Relaxed structures from a DFT study of Ge on Ga's site in GaAl7N8 (Cm)

They can include metastable forms and reference structures, such as a clean host or a free molecule. Learned potentials proposed many of the starting structures, and made any amorphous part.

A periodic cell (Al28Ga3GeN32, net moment 1 μB), relaxed in HSE06:
64
Lattice="-5.0094 -6.2314 -5.3961 5.0094 -6.2314 5.3961 -5.0098 -6.2314 5.3975" pbc="T T T"
Al -5.001 -7.77 -2.731
N -4.387 -9.334 -1.847
Al -2.49 -9.342 -1.81
N -4.4 -6.23 -1.8
Al -2.499 -6.23 -1.807
Al -2.49 -3.117 -1.81
N -6.89 -12.461 0.015
N -6.932 -9.325 -0.019
Ga -4.997 -9.321 -0.011
N -1.897 -9.342 -0.001
Al -4.994 -6.229 0.005
N -1.947 -6.23 -0.005
N -1.897 -3.117 -0.001
Ge -0.054 -12.461 0.182
Al -7.449 -10.881 0.898
N -4.409 -10.917 0.909
Al -2.522 -10.896 0.891
N 0.696 -10.789 0.893
Al -2.5 -7.783 0.909
N 0.614 -7.8 0.916
N -4.392 -7.744 0.949
Al -2.5 -4.677 0.909
N 0.614 -4.66 0.916
N 0.696 -1.671 0.893
N -6.891 -14.016 2.704
Al -4.995 -14.014 2.693
N -1.898 -14.027 2.679
N -6.891 -10.906 2.704
Al -4.995 -10.908 2.693
N -1.898 -10.895 2.679
Al 0.008 -10.92 2.666
Al -5.014 -7.785 2.732
N -1.916 -7.782 2.71
Al -0.008 -7.795 2.693
N -1.916 -4.677 2.71
Al -0.008 -4.664 2.693
N 0.623 -9.357 3.55
Al 2.462 -6.23 3.543
N -4.413 -15.569 3.589
Al -2.506 -15.572 3.587
N -4.374 -12.461 3.552
Al -2.475 -12.461 3.577
N -4.413 -9.353 3.589
Al -2.506 -9.351 3.587
Al -2.494 -6.23 3.634
N 0.563 -6.23 3.568
N -4.441 -6.23 3.72
N 2.945 -6.23 5.334
Al -4.992 -15.539 5.383
Ga -5.009 -12.461 5.385
N -1.894 -12.461 5.386
Al -4.992 -9.383 5.383
N -1.922 -9.367 5.377
Ga 0.013 -9.37 5.385
Al 0.032 -6.23 5.386
Al -2.498 -14.016 6.29
Al -2.498 -10.907 6.29
N 0.617 -10.947 6.345
Al -2.439 -7.81 6.294
N 0.601 -7.773 6.305
Al 2.488 -7.795 6.287
N -1.9 -14.018 8.087
N -1.9 -10.905 8.087
Al -0.005 -10.906 8.128

A periodic cell (Al28Ga3GeN32, charge +1), relaxed in DD-RSH-CAM:
64
Lattice="-5.0094 -6.2314 -5.3961 5.0094 -6.2314 5.3961 -5.0098 -6.2314 5.3975" pbc="T T T"
Al -5.011 -7.779 -2.683
N -4.384 -9.335 -1.851
Al -2.486 -9.341 -1.807
N -4.412 -6.229 -1.8
Al -2.504 -6.23 -1.804
Al -2.485 -3.119 -1.806
N -6.966 -9.35 0
Ga -5.006 -9.342 -0.005
N -1.901 -9.345 -0.001
Al -5.005 -6.231 0.006
N -1.952 -6.23 -0.003
N -1.902 -3.114 0
Al -7.485 -10.911 0.901
N -4.382 -10.939 0.912
Al -2.497 -10.883 0.912
N 0.596 -10.935 0.879
N -4.393 -7.752 0.932
Al -2.497 -7.786 0.904
N 0.616 -7.831 0.921
Al -2.497 -4.674 0.905
N 0.615 -4.629 0.921
N 0.597 -1.526 0.881
N -6.908 -14.014 2.692
Al -5.001 -14.013 2.696
N -1.895 -14.021 2.699
N -6.909 -10.908 2.693
Al -5.002 -10.91 2.696
N -1.894 -10.9 2.697
Al -0.002 -10.912 2.711
Al -5.013 -7.803 2.699
N -1.901 -7.787 2.703
Al 0.006 -7.792 2.699
N -1.901 -4.672 2.704
Al 0.006 -4.669 2.7
N 0.625 -9.356 3.545
N -4.413 -15.576 3.594
Al -2.508 -15.577 3.592
N -4.383 -12.461 3.557
Al -2.488 -12.46 3.597
N -4.414 -9.347 3.594
Al -2.509 -9.345 3.591
N -4.403 -6.228 3.629
Al -2.462 -6.23 3.598
N 0.606 -6.23 3.599
Al 2.502 -6.23 3.568
Al -5.011 -15.565 5.384
Ga -5.008 -12.461 5.395
N -1.904 -12.461 5.398
Al -5.012 -9.357 5.383
N -1.957 -9.341 5.396
Ga 0.003 -9.348 5.392
N -1.899 -6.23 5.396
Al 0.009 -6.23 5.394
N 3.132 -6.229 5.392
Al -2.498 -14.016 6.299
Al -2.499 -10.906 6.299
N 0.616 -10.94 6.325
Al -2.476 -7.781 6.297
N 0.628 -7.751 6.308
Al 2.514 -7.807 6.309
N -1.896 -14.017 8.099
N -1.895 -10.906 8.099
Al -0.003 -10.887 8.093
Ge -0.002 -12.463 10.79

A periodic cell (Al28Ga3GeN32, charge -1), relaxed in DD-RSH-CAM:
64
Lattice="-5.0094 -6.2314 -5.3961 5.0094 -6.2314 5.3961 -5.0098 -6.2314 5.3975" pbc="T T T"
Al -4.972 -7.773 -2.718
Al -2.473 -9.353 -1.79
N -4.37 -9.334 -1.841
N -4.407 -6.221 -1.794
Al -2.503 -6.221 -1.787
Al -2.473 -3.089 -1.789
N -6.781 -12.452 0.008
Al -4.742 -12.453 0.009
N -1.887 -9.361 0.015
N -6.953 -9.312 -0.015
Ga -5.019 -9.294 -0.003
Al -4.998 -6.221 0.004
N -1.938 -6.221 0.013
N -1.888 -3.08 0.015
Al -7.385 -10.91 0.905
Al -2.591 -10.894 0.909
N 0.752 -10.872 0.93
Al -2.489 -7.789 0.908
N 0.626 -7.83 0.9
N -4.38 -7.722 0.926
Al -2.489 -4.652 0.908
N 0.626 -4.611 0.9
N 0.749 -1.568 0.929
N -4.488 -10.805 0.999
N -6.901 -14.01 2.747
Al -5.019 -14.034 2.747
N -1.878 -14.008 2.682
N -6.9 -10.895 2.748
Al -5.018 -10.871 2.746
N -1.878 -10.897 2.682
Al 0.038 -10.9 2.678
Al -4.969 -7.753 2.719
N -1.887 -7.813 2.689
Al -0.006 -7.801 2.667
N -1.887 -4.628 2.689
Al -0.005 -4.64 2.668
N 0.502 -6.221 3.454
N -4.402 -15.59 3.621
Al -2.501 -15.559 3.589
N -4.368 -12.452 3.56
Al -2.468 -12.452 3.581
N -4.403 -9.315 3.621
Al -2.501 -9.346 3.589
N 0.639 -9.339 3.555
N -4.243 -6.221 3.56
Al -2.36 -6.221 3.613
Al 2.411 -6.221 3.583
Ge -5.008 -18.681 5.392
Al -4.974 -15.612 5.413
Ga -4.994 -12.452 5.402
N -1.898 -12.452 5.395
N -1.945 -9.361 5.382
Ga -0.011 -9.378 5.393
Al -4.974 -9.292 5.412
N 2.228 -6.222 5.388
Al -2.492 -14.008 6.304
N 0.629 -10.95 6.322
Al -2.492 -10.896 6.304
Al -2.378 -7.762 6.301
Al 2.416 -7.781 6.306
N 0.52 -7.869 6.396
N -1.878 -13.991 8.103
N -1.878 -10.914 8.104
Al 0.04 -10.92 8.115

A periodic cell (Al28Ga3GeN32, charge -2, net moment 1 μB), relaxed in DD-RSH-CAM:
64
Lattice="-5.0094 -6.2314 -5.3961 5.0094 -6.2314 5.3961 -5.0098 -6.2314 5.3975" pbc="T T T"
Al -4.967 -7.786 -2.717
N -4.374 -9.354 -1.837
Al -2.481 -9.372 -1.79
Al -7.514 -9.346 -1.821
N -4.414 -6.236 -1.786
Al -2.512 -6.24 -1.789
Al -2.501 -3.119 -1.805
Ge -0.142 -0.261 -0.134
N -6.788 -12.462 0.008
Al -4.751 -12.46 0.004
N -1.902 -9.371 0.012
N -6.948 -9.326 -0.041
Ga -5.023 -9.313 0.001
Al -5.011 -6.246 0.012
N -1.958 -6.247 0.012
N -1.939 -3.139 0.009
Al -7.435 -10.913 0.904
Al -2.576 -10.913 0.902
Al -2.514 -7.81 0.915
N 0.599 -7.818 0.878
N -4.405 -7.747 0.942
Al -2.516 -4.688 0.907
N 0.604 -4.611 0.878
N -4.482 -10.826 0.99
N 0.77 -10.76 0.997
N 0.786 -1.641 0.979
Al -0.008 -4.649 2.65
Al -5.016 -14.049 2.746
N -1.881 -14.025 2.663
N -6.892 -10.922 2.749
Al -5.015 -10.897 2.734
N -1.884 -10.917 2.68
Al 0.036 -10.912 2.657
N -1.889 -7.832 2.688
Al -0.009 -7.822 2.654
N -1.886 -4.643 2.677
N -6.892 -14.03 2.755
Al -5.013 -7.775 2.772
N 0.49 -6.234 3.444
N -4.226 -6.224 3.501
N -4.407 -15.602 3.613
N -4.37 -12.473 3.554
Al -2.472 -12.469 3.569
N -4.388 -9.361 3.601
Al -2.501 -9.368 3.586
N 0.617 -9.347 3.573
Al 2.396 -6.259 3.56
Al -2.368 -6.232 3.61
Al -4.978 -15.638 5.421
Ga -5.011 -12.452 5.392
N -1.912 -12.468 5.385
N -1.942 -9.377 5.381
Ga -0.013 -9.393 5.396
Al -5.017 -9.26 5.376
N 2.229 -6.233 5.371
Al -2.524 -14.036 6.274
N 0.605 -10.969 6.323
Al -2.516 -10.907 6.291
Al -2.375 -7.778 6.307
Al 2.417 -7.807 6.276
N 0.518 -7.875 6.392
N -1.929 -14.029 8.06
N -1.891 -10.937 8.097
Al 0.034 -10.937 8.12

A periodic cell (Al28Ga3GeN32, charge -3), relaxed in DD-RSH-CAM:
64
Lattice="-5.0094 -6.2314 -5.3961 5.0094 -6.2314 5.3961 -5.0098 -6.2314 5.3975" pbc="T T T"
Al -4.962 -7.778 -2.717
Al -7.506 -9.351 -1.829
N -4.367 -9.352 -1.835
Al -2.48 -9.375 -1.79
N -4.411 -6.232 -1.772
Al -2.508 -6.242 -1.785
Ge -0.24 -0.343 -0.178
N -6.91 -9.319 -0.07
N -6.786 -12.456 0.012
N -1.901 -9.373 0.01
Ga -4.995 -9.316 0.009
Al -5.019 -6.255 0.029
N -1.969 -6.259 0.017
Ga -0.011 -6.19 -0.01
N -1.983 -3.18 0.001
Al -2.508 -10.958 0.876
Al -7.407 -10.885 0.919
Al -2.524 -7.82 0.926
N 0.582 -7.776 0.857
Al -2.534 -4.705 0.91
N 0.589 -4.581 0.86
N -4.448 -10.844 0.979
N -4.411 -7.753 0.963
N 0.8 -1.657 1.014
N 0.885 -10.54 1.125
N -1.879 -14.029 2.649
Al -0.005 -7.825 2.643
Al -0.009 -4.636 2.633
Al -4.984 -10.904 2.725
N -1.873 -10.926 2.679
Al 0.046 -10.902 2.659
N -1.884 -7.834 2.691
N -1.884 -4.646 2.671
Al -5.01 -14.051 2.758
N -6.882 -14.032 2.765
N -6.854 -10.938 2.766
Al -5.043 -7.776 2.839
N 0.481 -6.226 3.428
Al 2.381 -6.283 3.531
N -4.218 -6.215 3.471
N -4.399 -15.604 3.618
N -4.359 -12.479 3.554
Al -2.465 -12.474 3.565
N -4.364 -9.383 3.588
Al -2.494 -9.375 3.583
Al 2.482 -9.369 3.574
N 0.595 -9.332 3.613
Al -2.376 -6.23 3.613
Al -5.056 -9.184 5.341
N 2.218 -6.271 5.341
Al -4.971 -15.635 5.433
N -1.92 -12.469 5.383
N -1.945 -9.371 5.384
Ga -0.021 -9.392 5.417
Al 0.258 -6.234 5.391
Al -2.545 -14.058 6.253
N 0.588 -10.974 6.335
Al -2.534 -10.9 6.282
Al -2.385 -7.77 6.315
Al 2.412 -7.839 6.256
N 0.514 -7.873 6.407
N -1.964 -14.052 8.027
N -1.902 -10.943 8.093
Al 0.028 -10.942 8.135

A periodic cell (Al28Ga3GeN32, net moment 1 μB), relaxed in DD-RSH-CAM:
64
Lattice="-5.0094 -6.2314 -5.3961 5.0094 -6.2314 5.3961 -5.0098 -6.2314 5.3975" pbc="T T T"
Al -5.009 -7.753 -2.739
N -4.39 -9.325 -1.857
Al -2.494 -9.338 -1.814
N -4.395 -6.23 -1.787
Al -2.499 -6.23 -1.807
Al -2.494 -3.121 -1.814
N -6.89 -12.461 0.012
N -6.938 -9.329 -0.018
Ga -4.997 -9.32 -0.013
N -1.902 -9.34 -0.004
Al -4.997 -6.23 0.009
N -1.949 -6.23 -0.004
N -1.902 -3.119 -0.004
Ge -0.053 -12.461 0.178
Al -7.457 -10.886 0.894
N -4.403 -10.924 0.905
Al -2.517 -10.894 0.894
N 0.683 -10.804 0.879
Al -2.5 -7.782 0.911
N 0.615 -7.808 0.916
Al -2.5 -4.678 0.911
N 0.615 -4.652 0.916
N 0.683 -1.655 0.879
N -4.391 -7.742 0.953
N -6.893 -14.015 2.697
Al -4.997 -14.014 2.688
N -1.907 -14.029 2.683
N -6.893 -10.907 2.697
Al -4.997 -10.909 2.688
N -1.907 -10.893 2.683
Al 0.001 -10.938 2.658
Al -5.016 -7.786 2.735
N -1.913 -7.783 2.71
Al -0.004 -7.795 2.694
N -1.913 -4.676 2.71
Al -0.004 -4.664 2.693
N -4.378 -12.461 3.548
N 0.619 -9.366 3.539
Al 2.475 -6.23 3.55
N -4.415 -15.567 3.587
Al -2.509 -15.573 3.587
Al -2.479 -12.461 3.579
N -4.416 -9.356 3.588
Al -2.51 -9.349 3.587
Al -2.493 -6.23 3.631
N 0.578 -6.23 3.572
N -4.437 -6.229 3.712
N 2.993 -6.229 5.342
Al -4.997 -15.542 5.379
Ga -5.007 -12.461 5.387
N -1.897 -12.461 5.388
Al -4.997 -9.38 5.379
N -1.929 -9.362 5.378
Ga 0.013 -9.37 5.383
Al 0.026 -6.23 5.383
Al -2.497 -14.018 6.29
Al -2.497 -10.905 6.29
N 0.618 -10.949 6.349
Al -2.448 -7.805 6.29
N 0.607 -7.766 6.301
Al 2.492 -7.797 6.29
N -1.903 -14.019 8.087
N -1.903 -10.903 8.087
Al -0.007 -10.905 8.131
